Relaxed surfaces of Au5Re5Hf12Os4 (Cmmm)

Miller indices refer to the conventional cell with roughly a = 42.3 Å, b = 4.7 Å, c = 4.7 Å. A slab's termination, or an adsorbate's site, needn't be the most stable one. Unless it was free, the lattice is the bulk crystal's, which may come from another functional.

A (100) slab (5 Au, 12 Hf, 4 Os and 5 Re atoms), relaxed in r2SCAN:
26
Lattice="4.6756 0 0 0 4.6768 0 0 0 34.3196" pbc="T T F"
Au 0 0 7.356
Au 2.338 2.338 7.384
Hf 2.338 0 9.075
Hf 0 2.338 9.075
Os 0 0 10.632
Re 2.338 2.338 10.613
Hf 2.338 0 12.288
Hf 0 2.338 12.288
Re 0 0 13.896
Os 2.338 2.338 13.891
Hf 2.338 0 15.471
Hf 0 2.338 15.471
Au 0 0 17.16
Re 2.338 2.338 17.16
Hf 2.338 0 18.849
Hf 0 2.338 18.849
Re 0 0 20.423
Os 2.338 2.338 20.429
Hf 2.338 0 22.031
Hf 0 2.338 22.031
Os 0 0 23.687
Re 2.338 2.338 23.707
Hf 2.338 0 25.244
Hf 0 2.338 25.244
Au 2.338 2.338 26.936
Au 0 0 26.964
